Relaxed structures: Pnnm OsP2(010) on R-3c Al2O3(01-12)

5 cells of OsP2(010) on 3 of Al2O3(01-12), with [100] along [01-1-1]; the film is strained by +0.5% and −2.8% in the plane and −0.2% along its normal. The learned potential PET-MAD placed the film on the substrate, for up to three pairs of terminations. DFT then relaxed up to 6 Å on each side of the interface, with the rest of the substrate held and the rest of the film rigid, and the same atoms of each slab alone.

The interface (60 Al, 90 O, 40 Os and 80 P atoms), relaxed in r2SCAN+rVV10:
270
Lattice="0 5.1145 0 -14.2472 0 0 0 0 53.76" pbc="T T F"
O -11.106 1.017 6.993
O -6.357 1.017 6.993
O -1.608 1.017 6.993
O -10.264 3.575 6.995
O -5.515 3.575 6.995
O -0.766 3.575 6.995
Al -9.633 0.123 7.402
Al -4.884 0.123 7.402
Al -0.135 0.123 7.402
Al -11.737 2.68 7.402
Al -6.988 2.68 7.402
Al -2.239 2.68 7.402
O -13.317 1.597 7.908
O -8.568 1.597 7.908
O -3.819 1.597 7.908
O -12.803 4.154 7.908
O -8.053 4.154 7.908
O -3.304 4.154 7.908
Al -11.89 0.474 8.683
Al -7.141 0.474 8.683
Al -2.392 0.474 8.683
Al -14.229 3.032 8.684
Al -9.48 3.032 8.684
Al -4.731 3.032 8.684
O -11.137 2.291 9.133
O -6.388 2.291 9.133
O -1.639 2.291 9.133
O -10.233 4.849 9.133
O -5.484 4.849 9.133
O -0.735 4.849 9.133
O -12.609 0.562 10.409
O -7.86 0.562 10.409
O -3.111 0.562 10.409
O -13.511 3.118 10.41
O -8.762 3.118 10.41
O -4.013 3.118 10.41
Al -11.872 2.348 10.795
Al -7.122 2.348 10.795
Al -2.373 2.348 10.795
Al -9.499 4.905 10.796
Al -4.75 4.905 10.796
Al -0.001 4.905 10.796
O -10.418 1.233 11.503
O -5.669 1.233 11.503
O -0.92 1.233 11.503
O -10.953 3.791 11.503
O -6.203 3.791 11.503
O -1.454 3.791 11.503
Al -11.873 0.119 12.211
Al -7.124 0.119 12.211
Al -2.374 0.119 12.211
Al -9.498 2.676 12.211
Al -4.749 2.676 12.211
Al 0 2.676 12.211
O -12.6 1.909 12.566
O -7.851 1.909 12.566
O -3.102 1.909 12.566
O -13.52 4.466 12.566
O -8.771 4.466 12.566
O -4.022 4.466 12.566
O -11.145 0.206 13.912
O -6.396 0.206 13.912
O -1.647 0.206 13.912
O -10.225 2.763 13.912
O -5.476 2.763 13.912
O -0.727 2.763 13.912
Al -11.873 1.996 14.267
Al -7.124 1.996 14.267
Al -2.374 1.996 14.267
Al -9.498 4.553 14.267
Al -4.749 4.553 14.267
Al 0 4.553 14.267
O -13.327 0.881 14.975
O -8.578 0.881 14.975
O -3.829 0.881 14.975
O -12.793 3.438 14.975
O -8.044 3.438 14.975
O -3.295 3.438 14.975
Al -9.498 2.323 15.683
Al -4.749 2.323 15.683
Al 0 2.323 15.683
Al -11.873 4.881 15.683
Al -7.124 4.881 15.683
Al -2.374 4.881 15.683
O -11.145 1.556 16.038
O -6.396 1.556 16.038
O -1.647 1.556 16.038
O -10.225 4.114 16.038
O -5.476 4.114 16.038
O -0.727 4.114 16.038
O -13.52 2.411 17.384
O -8.771 2.411 17.384
O -4.022 2.411 17.384
O -12.6 4.968 17.384
O -7.851 4.968 17.384
O -3.102 4.968 17.384
Al -11.873 1.643 17.739
Al -7.124 1.643 17.739
Al -2.374 1.643 17.739
Al -9.498 4.201 17.739
Al -4.749 4.201 17.739
Al 0 4.201 17.739
O -0.928 0.526 18.411
O -1.46 3.091 18.41
O -10.401 0.525 18.468
O -5.679 0.524 18.479
O -10.94 3.085 18.461
O -6.209 3.081 18.475
Al -14.236 1.95 19.095
Al -2.392 4.524 19.119
Al -9.487 1.961 19.194
Al -4.77 1.973 19.193
Al -11.856 4.535 19.172
Al -7.107 4.537 19.216
O -12.576 1.205 19.509
O -3.136 1.202 19.512
O -8.746 3.748 19.536
O -13.511 3.768 19.472
O -4.032 3.754 19.52
O -7.847 1.185 19.592
O -0.769 2.029 20.703
O -1.684 4.629 20.774
O -10.212 2.091 20.919
O -5.481 2.088 20.942
O -11.12 4.603 20.89
O -6.379 4.577 20.957
Al -0.054 3.88 21.105
Al -11.831 1.333 21.23
Al -2.388 1.283 21.204
Al -9.476 3.788 21.21
Al -4.693 3.794 21.237
Al -7.11 1.33 21.335
O -13.376 0.207 21.842
O -12.807 2.742 21.859
O -8.619 0.104 22.049
O -3.784 0.106 22.003
O -3.318 2.693 21.99
O -8.102 2.729 22.053
Al -0.076 1.684 22.39
Al -2.252 4.215 22.64
Al -12.068 4.288 22.602
O -0.713 3.346 22.706
Al -7.149 4.248 22.726
Al -4.644 1.475 22.848
O -1.512 0.807 22.94
O -11.307 0.845 23
Al -9.555 1.379 22.975
O -6.368 0.836 23.082
O -5.444 3.461 23.231
O -10.571 3.502 23.309
P -5.121 3.236 24.826
P -13.44 3.411 24.764
P -10.638 3.245 24.89
P -7.861 3.366 24.875
P -2.311 3.396 24.863
Os -3.689 1.642 25.523
Os -0.794 1.663 25.513
Os -12.118 1.6 25.579
Os -9.261 1.629 25.552
Os -6.5 1.584 25.624
P -10.671 5 26.239
P -5.033 4.981 26.208
P -13.591 5.008 26.266
P -7.897 4.962 26.336
P -2.222 5.043 26.296
P -12.167 2.398 27.689
P -6.465 2.382 27.719
P -3.594 2.393 27.701
P -0.757 2.427 27.652
P -9.293 2.387 27.752
Os -10.734 4.118 28.447
Os -5.023 4.106 28.441
Os -13.587 4.146 28.454
Os -7.896 4.139 28.504
Os -2.181 4.161 28.475
P -12.155 0.743 29.204
P -9.314 0.743 29.242
P -6.446 0.731 29.219
P -3.616 0.751 29.22
P -0.762 0.764 29.191
P -13.583 3.314 30.669
P -10.733 3.314 30.669
P -7.884 3.314 30.669
P -5.034 3.314 30.669
P -2.185 3.314 30.669
Os -12.158 1.584 31.415
Os -9.309 1.584 31.415
Os -6.459 1.584 31.415
Os -3.61 1.584 31.415
Os -0.76 1.584 31.415
P -13.582 4.968 32.162
P -10.733 4.968 32.162
P -7.884 4.968 32.162
P -5.034 4.968 32.162
P -2.185 4.968 32.162
P -12.158 2.412 33.609
P -9.308 2.412 33.609
P -6.459 2.412 33.609
P -3.609 2.412 33.609
P -0.76 2.412 33.609
Os -13.582 4.142 34.357
Os -10.733 4.142 34.357
Os -7.883 4.142 34.357
Os -5.034 4.142 34.357
Os -2.185 4.142 34.357
P -12.158 0.757 35.103
P -9.308 0.757 35.103
P -6.459 0.757 35.103
P -3.609 0.757 35.103
P -0.76 0.757 35.103
P -13.583 3.314 36.551
P -10.733 3.314 36.551
P -7.884 3.314 36.551
P -5.034 3.314 36.551
P -2.185 3.314 36.551
Os -12.158 1.584 37.297
Os -9.309 1.584 37.297
Os -6.459 1.584 37.297
Os -3.61 1.584 37.297
Os -0.76 1.584 37.297
P -13.582 4.968 38.045
P -10.733 4.968 38.045
P -7.884 4.968 38.045
P -5.034 4.968 38.045
P -2.185 4.968 38.045
P -12.158 2.412 39.492
P -9.308 2.412 39.492
P -6.459 2.412 39.492
P -3.609 2.412 39.492
P -0.76 2.412 39.492
Os -13.582 4.142 40.239
Os -10.733 4.142 40.239
Os -7.883 4.142 40.239
Os -5.034 4.142 40.239
Os -2.185 4.142 40.239
P -12.158 0.757 40.986
P -9.308 0.757 40.986
P -6.459 0.757 40.986
P -3.609 0.757 40.986
P -0.76 0.757 40.986
P -13.581 3.296 42.43
P -10.731 3.296 42.43
P -7.882 3.296 42.43
P -5.032 3.296 42.43
P -2.183 3.296 42.43
Os -12.158 1.589 43.167
Os -9.308 1.589 43.167
Os -6.459 1.589 43.167
Os -3.609 1.589 43.167
Os -0.76 1.589 43.167
P -13.581 4.964 43.92
P -10.732 4.964 43.92
P -7.883 4.964 43.92
P -5.033 4.964 43.92
P -2.184 4.964 43.92
P -12.157 2.452 45.382
P -9.308 2.452 45.382
P -6.458 2.452 45.382
P -3.609 2.452 45.382
P -0.76 2.452 45.382
Os -13.585 4.204 46.012
Os -10.736 4.204 46.012
Os -7.886 4.204 46.012
Os -5.037 4.204 46.012
Os -2.188 4.204 46.012
P -12.158 0.77 46.896
P -9.309 0.77 46.896
P -6.459 0.77 46.896
P -3.61 0.77 46.896
P -0.76 0.77 46.896

The strained slab of Pnnm OsP2(010) alone (40 Os and 80 P atoms), relaxed in r2SCAN+rVV10:
120
Lattice="0 5.1145 0 -14.2472 0 0 0 0 35.84" pbc="T T F"
P -13.521 3.287 6.79
P -10.672 3.287 6.79
P -7.822 3.287 6.79
P -4.973 3.287 6.79
P -2.123 3.287 6.79
Os -12.097 1.604 7.736
Os -9.247 1.604 7.736
Os -6.398 1.604 7.736
Os -3.549 1.604 7.736
Os -0.699 1.604 7.736
P -13.521 4.921 8.335
P -10.672 4.921 8.335
P -7.822 4.921 8.335
P -4.973 4.921 8.335
P -2.124 4.921 8.335
P -12.096 2.355 9.811
P -9.247 2.355 9.811
P -6.398 2.355 9.811
P -3.548 2.355 9.811
P -0.699 2.355 9.811
Os -13.521 4.083 10.563
Os -10.672 4.084 10.563
Os -7.822 4.084 10.563
Os -4.973 4.084 10.563
Os -2.123 4.084 10.563
P -12.097 0.69 11.31
P -9.247 0.691 11.31
P -6.398 0.691 11.31
P -3.548 0.691 11.31
P -0.699 0.691 11.31
P -13.521 3.267 12.761
P -10.672 3.267 12.761
P -7.822 3.267 12.761
P -4.973 3.267 12.761
P -2.123 3.267 12.761
Os -12.096 1.538 13.507
Os -9.247 1.538 13.507
Os -6.397 1.538 13.507
Os -3.548 1.538 13.507
Os -0.699 1.538 13.507
P -13.521 4.922 14.255
P -10.671 4.922 14.255
P -7.822 4.922 14.255
P -4.972 4.922 14.255
P -2.123 4.922 14.255
P -12.096 2.365 15.701
P -9.246 2.365 15.701
P -6.397 2.365 15.701
P -3.548 2.365 15.701
P -0.698 2.365 15.701
Os -13.521 4.096 16.449
Os -10.671 4.096 16.449
Os -7.822 4.096 16.449
Os -4.972 4.096 16.449
Os -2.123 4.096 16.449
P -12.096 0.71 17.196
P -9.247 0.71 17.196
P -6.397 0.71 17.196
P -3.548 0.71 17.196
P -0.698 0.71 17.196
P -13.521 3.267 18.644
P -10.672 3.267 18.644
P -7.822 3.267 18.644
P -4.973 3.267 18.644
P -2.123 3.267 18.644
Os -12.096 1.538 19.39
Os -9.247 1.538 19.39
Os -6.397 1.538 19.39
Os -3.548 1.538 19.39
Os -0.699 1.538 19.39
P -13.521 4.922 20.138
P -10.671 4.922 20.138
P -7.822 4.922 20.138
P -4.972 4.922 20.138
P -2.123 4.922 20.138
P -12.096 2.365 21.584
P -9.246 2.365 21.584
P -6.397 2.365 21.584
P -3.548 2.365 21.584
P -0.698 2.365 21.584
Os -13.521 4.096 22.332
Os -10.671 4.096 22.332
Os -7.822 4.096 22.332
Os -4.972 4.096 22.332
Os -2.123 4.096 22.332
P -12.096 0.71 23.079
P -9.247 0.71 23.079
P -6.397 0.71 23.079
P -3.548 0.71 23.079
P -0.698 0.71 23.079
P -13.519 3.249 24.522
P -10.669 3.249 24.522
P -7.82 3.249 24.522
P -4.971 3.249 24.522
P -2.121 3.249 24.522
Os -12.096 1.542 25.26
Os -9.246 1.542 25.26
Os -6.397 1.542 25.26
Os -3.548 1.542 25.26
Os -0.698 1.542 25.26
P -13.52 4.917 26.013
P -10.67 4.917 26.013
P -7.821 4.917 26.013
P -4.971 4.917 26.013
P -2.122 4.917 26.013
P -12.095 2.406 27.474
P -9.246 2.406 27.474
P -6.397 2.406 27.474
P -3.547 2.406 27.474
P -0.698 2.406 27.474
Os -13.524 4.157 28.104
Os -10.674 4.157 28.104
Os -7.825 4.157 28.104
Os -4.975 4.157 28.104
Os -2.126 4.157 28.104
P -12.096 0.723 28.988
P -9.247 0.723 28.988
P -6.397 0.723 28.988
P -3.548 0.723 28.988
P -0.699 0.723 28.988
